Relaxed point defects in La3TaO7 (Cmcm)

Each is one defect in a periodic cell, named by the atoms that it adds and removes. Nearby atoms may have rearranged, and its site needn't be the most stable one. Unless it was free, the lattice is the bulk crystal's, which may come from another functional.

One interstitial B atom (BLa18O42Ta6, charge +1), loosely relaxed in r2SCAN:
67
Lattice="5.5993 -3.7894 7.778 -5.5993 -3.7894 7.778 0 -7.5788 -7.778" pbc="T T T"
La -0.08 -7.527 -3.916
O -0.227 -3.404 -2.054
La 2.464 -9.849 -2.016
O 1.466 -7.767 -1.968
O -1.522 -7.708 -1.99
La -2.529 -9.84 -1.94
O 1.225 -5.252 -0.308
O -4.109 -9.066 -0.222
O -1.528 -5.276 -0.224
Ta -0.202 -3.804 -0.121
La 5.54 -11.318 0.018
O 4.354 -8.975 -0.034
La -0.058 -7.449 -0.024
O -1.243 -9.84 0.131
O 1.501 -10.128 0.219
O 1.345 -2.597 0.277
O 4.098 -11.206 1.934
La 2.886 -9.146 1.93
O 1.418 -7.305 1.911
La 2.171 -5.013 1.904
O -0.246 -4.256 1.91
O -0.152 -11.751 1.964
O -4.201 -11.252 1.964
La -2.676 -9.436 1.99
O -4.314 -7.81 1.978
O -1.423 -7.456 1.969
La -2.799 -5.574 1.961
O 4.054 -6.221 3.157
O 1.454 -2.662 3.539
O 1.414 -10.06 3.665
Ta -5.394 -7.684 3.688
O -1.369 -2.285 3.661
O -4.47 -5.937 3.82
O -1.313 -9.914 3.874
O 4.376 -9.023 3.873
La -0.04 -7.476 3.908
Ta -0.162 -3.817 3.858
Ta -0.006 -11.406 4.018
O 1.337 -12.866 4.12
O 1.218 -5.301 4.095
O -1.453 -12.76 4.153
O -1.544 -5.202 4.153
O -4.077 -8.933 4.275
La 3.004 -5.994 5.711
La 2.482 -9.797 5.827
O 1.49 -7.716 5.753
O 4.095 -3.948 5.771
O -0.002 -3.36 5.8
La -3.147 -6.053 5.891
O -4.16 -3.947 5.93
O 0.03 -11.038 5.96
La -2.515 -9.856 5.973
O -1.499 -7.763 5.963
O 1.312 -5.293 7.522
O -1.487 -5.113 7.522
La 0.033 -7.449 7.783
Ta -0.007 -3.812 7.781
O 1.176 -9.744 7.896
O 4.135 -6.118 7.909
Ta 0.233 -11.496 8.009
O -1.521 -9.981 8.467
B -1.161 -10.438 9.701
O -1.459 -7.384 9.71
O 1.498 -7.404 9.738
La -2.583 -5.397 9.723
La 2.555 -5.348 9.699
La 0.036 -7.442 11.681

One interstitial B atom (BLa18O42Ta6, charge +2, atomic moments summing to 0.8 μB), loosely relaxed in r2SCAN:
67
Lattice="5.5993 -3.7894 7.778 -5.5993 -3.7894 7.778 0 -7.5788 -7.778" pbc="T T T"
La 0.043 -7.82 -3.926
O 1.423 -7.856 -1.996
O -1.488 -7.726 -2.009
O 0.08 -3.232 -2.031
La 2.487 -9.884 -1.908
La -2.537 -9.815 -1.921
O 1.318 -5.295 -0.363
O 3.847 -8.3 -0.331
O -1.439 -5.222 -0.304
La -0.035 -7.6 -0.051
Ta -0.108 -3.819 -0.075
Ta -0.026 -11.312 0.025
La 0.079 -0.283 0.041
O -1.454 -9.941 0.268
O 1.341 -9.923 0.286
O -4.027 -11.283 1.943
O 4.146 -11.151 1.895
La 3.026 -9.04 1.926
O -1.401 -7.457 1.938
O 1.456 -7.3 1.933
La -2.579 -5.39 1.939
La 2.005 -5.114 1.885
O -0.235 -4.214 1.932
O -0.036 -11.834 1.979
La -3.07 -9.106 1.977
O -3.894 -6.672 3.543
O 1.332 -9.889 3.603
O 1.385 -2.45 3.622
O -1.454 -9.943 3.717
O -1.43 -2.34 3.663
Ta -0.01 -11.286 3.901
Ta -5.491 -7.735 3.89
La -0.038 -7.648 3.893
Ta -0.115 -3.829 3.921
O -1.379 -12.762 4.186
O 1.391 -12.693 4.187
O -4.457 -9.296 4.166
O 3.87 -8.365 4.178
O -1.413 -5.263 4.176
O 1.368 -5.218 4.169
La 3.119 -6.06 5.666
La 2.546 -9.774 5.803
La -3.047 -6.124 5.837
O -4.076 -4.02 5.795
O 0.06 -10.808 5.881
O -1.477 -7.848 5.896
O 1.465 -7.698 5.886
O 4.184 -3.93 5.864
O -0.078 -3.291 5.866
La -2.549 -9.979 5.958
O 1.112 -13.055 7.502
O 1.394 -5.121 7.493
La 0.076 -7.251 7.649
O -1.371 -5.24 7.582
Ta 0.095 -11.487 7.778
O 4.18 -6.105 7.91
O 1.656 -10.373 8.059
O -4.196 -6.275 8.098
O -0.924 -9.655 8.545
O -0.067 -12.024 9.714
O 1.432 -7.392 9.743
La 2.57 -5.317 9.688
B -0.948 -9.059 9.773
O -1.402 -7.696 9.773
La -2.537 -5.381 9.757
O -0.902 -9.646 11.005
La 0.076 -7.216 11.846

One interstitial Ni atom (La18NiO42Ta6, charge +2, atomic moments summing to 1.9 μB), loosely relaxed in r2SCAN:
67
Lattice="5.5993 -3.7894 7.778 -5.5993 -3.7894 7.778 0 -7.5788 -7.778" pbc="T T T"
La -0.007 -7.625 -3.893
Ta -0.007 -3.929 -3.791
La -2.584 -9.843 -1.967
La 2.454 -9.83 -1.958
O -1.527 -7.763 -1.963
O 0.061 -3.284 -1.958
O 1.408 -7.743 -1.944
O 3.921 -8.616 -0.334
O -1.269 -5.239 -0.255
O 1.531 -5.111 -0.266
Ta -0.049 -11.311 0
La 0.001 -7.599 -0.005
Ta 0.083 -3.803 0.011
La 0.04 -0.173 0.035
O 1.315 -9.905 0.246
O -1.471 -9.962 0.268
O -0.04 -11.823 1.943
O 4.04 -11.268 1.913
La 2.985 -9.163 1.937
La -3.123 -8.984 1.942
O -1.387 -7.404 1.939
O 0.132 -4.249 1.944
O -4.193 -11.095 1.96
O 1.511 -7.368 1.968
La -2.34 -5.292 1.959
La 2.62 -5.302 1.96
O -4.007 -6.522 3.425
O 4.531 -5.97 3.531
O -1.512 -2.562 3.58
O 1.261 -2.209 3.645
O -1.395 -9.917 3.66
O 1.375 -9.921 3.661
Ta 0 -11.317 3.854
La -0.008 -7.682 3.878
Ta 0.038 -3.778 3.903
O 1.357 -12.772 4.097
O -1.223 -5.296 4.134
O -1.421 -12.688 4.204
O -4.33 -9.145 4.171
O 4.048 -8.826 4.194
O 1.6 -4.952 4.193
O -4.155 -4.001 5.74
O 0.088 -10.851 5.847
O -1.514 -7.788 5.798
La -3.05 -6.034 5.752
La 3.072 -6.015 5.819
O -0.058 -3.269 5.832
La -2.514 -9.901 5.891
La 2.537 -9.788 5.913
O 1.454 -7.711 5.889
O 4.118 -3.917 5.944
O 1.179 -12.98 7.505
O -1.417 -5.17 7.485
O 1.372 -5.147 7.532
Ta -0.021 -11.493 7.684
La -0.115 -7.304 7.701
O 4.179 -6.282 8.035
O -4.241 -6.073 7.996
O 1.595 -10.32 8.238
O -1.041 -9.713 8.162
O -0.142 -11.838 9.723
Ni 0.333 -9.686 9.727
O 1.248 -7.732 9.721
La 2.54 -5.433 9.697
La -2.59 -5.194 9.733
O -1.568 -7.235 9.75
La -0.121 -7.3 11.754

One interstitial Ni atom (La18NiO42Ta6, charge +4), loosely relaxed in r2SCAN:
67
Lattice="5.5993 -3.7894 7.778 -5.5993 -3.7894 7.778 0 -7.5788 -7.778" pbc="T T T"
La -0.013 -7.651 -3.91
Ta -0.022 -3.965 -3.728
La -2.48 -9.818 -1.978
La 2.543 -9.835 -1.991
O 1.507 -7.752 -1.971
O -1.425 -7.733 -1.97
O -0.074 -3.244 -1.971
O -3.915 -8.533 -0.344
O 1.224 -5.228 -0.271
O -1.582 -5.1 -0.281
Ta 0.026 -11.293 -0.006
La -0.036 -7.582 -0.017
Ta -0.138 -3.802 0.018
La -0.086 -0.203 0.017
O -1.355 -9.908 0.231
O 1.43 -9.953 0.252
O 0.016 -11.814 1.936
O -4.058 -11.264 1.896
La -2.969 -9.155 1.919
La 3.061 -8.966 1.921
O 1.343 -7.378 1.928
O -0.192 -4.253 1.934
O 4.178 -11.069 1.952
O -1.559 -7.345 1.969
La -2.658 -5.277 1.956
La 2.234 -5.278 1.954
O 3.971 -6.581 3.304
O 1.347 -9.887 3.642
O 1.492 -2.606 3.555
O -1.284 -2.203 3.634
O -1.42 -9.911 3.661
Ta -0.035 -11.307 3.82
La -0.032 -7.683 3.874
Ta -0.094 -3.783 3.905
O -1.38 -12.772 4.079
O 1.16 -5.315 4.13
O 1.395 -12.633 4.228
O 4.274 -9.125 4.178
O -4.092 -8.844 4.16
O -1.672 -4.938 4.182
O 4.116 -4.002 5.716
La 2.507 -9.9 5.814
O 1.483 -7.798 5.827
La 2.978 -6.01 5.767
O 0.01 -3.273 5.824
O -0.139 -10.795 5.851
La -2.589 -9.772 5.893
O -1.489 -7.711 5.907
La -3.047 -5.978 5.907
O -4.151 -3.902 5.939
O -1.197 -12.974 7.482
O 1.391 -5.15 7.467
Ta 0.005 -11.526 7.604
O -1.405 -5.176 7.556
La 0.114 -7.288 7.699
O 4.199 -6.068 7.975
O -4.217 -6.286 8.065
O 0.836 -9.694 8.307
O -1.621 -10.36 8.353
O 0.08 -11.75 9.714
Ni -0.428 -9.867 9.721
O -1.13 -8.082 9.735
La -2.61 -5.393 9.707
La 2.566 -5.176 9.733
O 1.549 -7.206 9.757
O 0.846 -9.739 11.158
La 0.12 -7.276 11.777

One interstitial Ni atom (La18NiO42Ta6, charge +1, atomic moments summing to 1 μB), loosely relaxed in r2SCAN:
67
Lattice="5.5993 -3.7894 7.778 -5.5993 -3.7894 7.778 0 -7.5788 -7.778" pbc="T T T"
La 0.019 -7.568 -3.889
Ta -0.006 -3.958 -3.892
O 0.002 -3.319 -2.002
La -2.512 -9.83 -1.927
La 2.471 -9.824 -1.913
O -1.455 -7.776 -1.947
O 1.447 -7.751 -1.925
O -4.304 -9.15 -0.291
O 4.134 -8.932 -0.306
O -1.322 -5.254 -0.28
O 1.441 -5.162 -0.287
Ta -0.022 -11.355 0.015
La -5.566 -11.346 0.029
La -0.001 -7.515 -0.007
Ta 0.018 -3.793 -0.026
O -1.422 -9.988 0.267
O 1.37 -9.987 0.267
O 4.116 -11.227 1.922
La 3.053 -9.11 1.919
La -3.083 -9.021 1.902
O -1.412 -7.376 1.936
O 1.475 -7.376 1.913
La -2.488 -5.314 1.905
La 2.529 -5.322 1.923
O 0.054 -4.26 1.921
O -0.023 -11.845 1.963
O -4.099 -11.173 1.953
O -4.152 -6.418 3.432
O 4.197 -6.343 3.477
O -1.367 -9.824 3.634
O 1.376 -9.839 3.628
O -1.448 -2.473 3.602
O 1.354 -2.357 3.639
Ta -0.002 -11.196 3.851
La 0.002 -7.549 3.867
Ta -0.002 -3.799 3.878
O -4.232 -9.119 4.142
O 4.211 -9.103 4.145
O -1.359 -5.245 4.113
O 1.424 -5.171 4.143
O -1.443 -12.598 4.187
O 1.419 -12.627 4.156
La -3.097 -6.04 5.749
O 0.038 -10.843 5.834
O -1.491 -7.741 5.822
La 3.082 -6.017 5.782
O -4.116 -3.961 5.802
O -0.033 -3.33 5.836
La -2.513 -9.861 5.856
La 2.546 -9.843 5.851
O 1.489 -7.74 5.874
O 4.122 -3.926 5.878
O -1.4 -5.234 7.534
O 1.366 -5.211 7.528
La -0.044 -7.363 7.701
Ta 0.002 -11.414 7.758
O 4.141 -6.288 8.015
O -4.244 -6.128 7.988
O 1.574 -10.262 8.096
O -1.291 -9.942 8.063
O -0.049 -12.006 9.695
La 2.564 -5.371 9.699
La -2.585 -5.331 9.722
O 1.349 -7.502 9.773
O -1.4 -7.433 9.817
Ni 0.014 -9.011 10.302
La -0.024 -7.002 11.899

One interstitial Ni atom (La18NiO42Ta6, charge +3, atomic moments summing to 1 μB), loosely relaxed in r2SCAN:
67
Lattice="5.5993 -3.7894 7.778 -5.5993 -3.7894 7.778 0 -7.5788 -7.778" pbc="T T T"
La -0.031 -7.707 -3.917
Ta -0.025 -3.976 -3.779
La -2.575 -9.845 -1.971
La 2.457 -9.843 -1.962
O -1.537 -7.755 -1.962
O 1.398 -7.754 -1.973
O 0.062 -3.264 -1.982
O 3.873 -8.567 -0.335
O -1.282 -5.221 -0.271
O 1.526 -5.125 -0.272
Ta -0.045 -11.303 0.003
La 0.004 -7.591 -0.014
Ta 0.088 -3.806 0
La 0.029 -0.209 0.029
O 1.31 -9.895 0.24
O -1.469 -9.968 0.266
O -0.024 -11.817 1.949
O 4.032 -11.269 1.908
La 2.955 -9.175 1.942
La -3.109 -8.99 1.936
O -1.392 -7.393 1.932
O 0.123 -4.247 1.934
O -4.203 -11.105 1.955
O 1.512 -7.357 1.971
La -2.316 -5.272 1.95
La 2.604 -5.282 1.957
O -4.052 -6.514 3.315
O -1.472 -2.526 3.587
O 1.285 -2.235 3.635
O -1.402 -9.912 3.654
O 1.365 -9.902 3.688
Ta -0.001 -11.313 3.857
La -0.01 -7.681 3.88
Ta 0.047 -3.787 3.905
O 1.36 -12.748 4.117
O -1.237 -5.286 4.132
O -1.422 -12.668 4.217
O -4.315 -9.125 4.187
O 3.989 -8.76 4.219
O 1.597 -4.983 4.182
O -4.147 -4.008 5.74
La -2.542 -9.902 5.842
O -1.519 -7.799 5.822
La -3.034 -6.032 5.761
O -0.041 -3.275 5.83
O 0.061 -10.824 5.877
La 2.525 -9.794 5.915
O 1.447 -7.719 5.911
La 3.039 -6.013 5.864
O 4.121 -3.928 5.925
O 1.194 -12.955 7.484
O -1.414 -5.164 7.479
O 1.382 -5.15 7.532
Ta -0.048 -11.54 7.677
La -0.111 -7.287 7.719
O 4.2 -6.263 8.031
O -4.227 -6.086 7.984
O 1.537 -10.302 8.345
O -0.939 -9.709 8.31
O -0.155 -11.933 9.726
Ni 0.34 -9.774 9.731
O 1.281 -7.704 9.728
La 2.533 -5.436 9.708
La -2.581 -5.191 9.733
O -1.563 -7.229 9.756
O -0.941 -9.74 11.171
La -0.108 -7.275 11.755

One interstitial Na atom (La18NaO42Ta6, charge +1), loosely relaxed in r2SCAN:
67
Lattice="5.5993 -3.7894 7.778 -5.5993 -3.7894 7.778 0 -7.5788 -7.778" pbc="T T T"
La -0.022 -7.556 -3.885
Ta -0.023 -3.956 -3.852
La -2.543 -9.849 -1.95
La 2.496 -9.844 -1.953
O -0.024 -3.333 -1.973
O -1.501 -7.774 -1.922
O 1.458 -7.767 -1.924
O -4.26 -9.164 -0.279
O 4.216 -9.165 -0.28
O -1.418 -5.185 -0.263
O 1.372 -5.186 -0.262
Ta -0.022 -11.26 0.015
La -0.022 -7.565 0.008
Ta -0.023 -3.78 -0.005
O -1.407 -9.904 0.263
O 1.364 -9.904 0.263
O -0.02 -11.833 1.934
O -4.148 -11.178 1.935
O 4.102 -11.176 1.936
La -3.11 -9.05 1.94
La 3.064 -9.047 1.94
La -2.509 -5.315 1.94
La 2.46 -5.313 1.939
O -0.026 -4.258 1.934
O -1.459 -7.381 1.952
O 1.413 -7.38 1.95
O -4.18 -6.41 3.531
O 4.126 -6.419 3.528
O -1.402 -9.901 3.647
O 1.358 -9.899 3.649
O -1.424 -2.405 3.612
O 1.385 -2.414 3.611
Ta -0.022 -11.264 3.841
La -0.019 -7.585 3.87
Ta -0.023 -3.785 3.893
O -1.412 -12.725 4.13
O 1.369 -12.724 4.131
O -1.414 -5.19 4.144
O 1.361 -5.198 4.143
O -4.253 -9.142 4.165
O 4.21 -9.147 4.164
O -0.024 -10.918 5.832
La -3.133 -6.038 5.752
La 3.087 -6.034 5.753
O -4.168 -3.965 5.756
O 4.12 -3.962 5.752
O -0.021 -3.271 5.831
La -2.554 -9.827 5.88
La 2.511 -9.836 5.882
O -1.496 -7.726 5.857
O 1.458 -7.729 5.858
O -1.414 -5.127 7.494
O 1.369 -5.128 7.492
Ta -0.022 -11.536 7.701
La -0.02 -7.148 7.655
La 5.574 -3.794 7.776
O -4.228 -6.173 7.997
O 4.186 -6.17 7.996
O -1.478 -10.229 8.112
O 1.428 -10.223 8.11
O -0.021 -11.971 9.716
Na -0.025 -9.436 9.691
O -1.45 -7.423 9.692
O 1.409 -7.42 9.693
La -2.615 -5.325 9.704
La 2.571 -5.323 9.702
La -0.02 -7.165 11.733
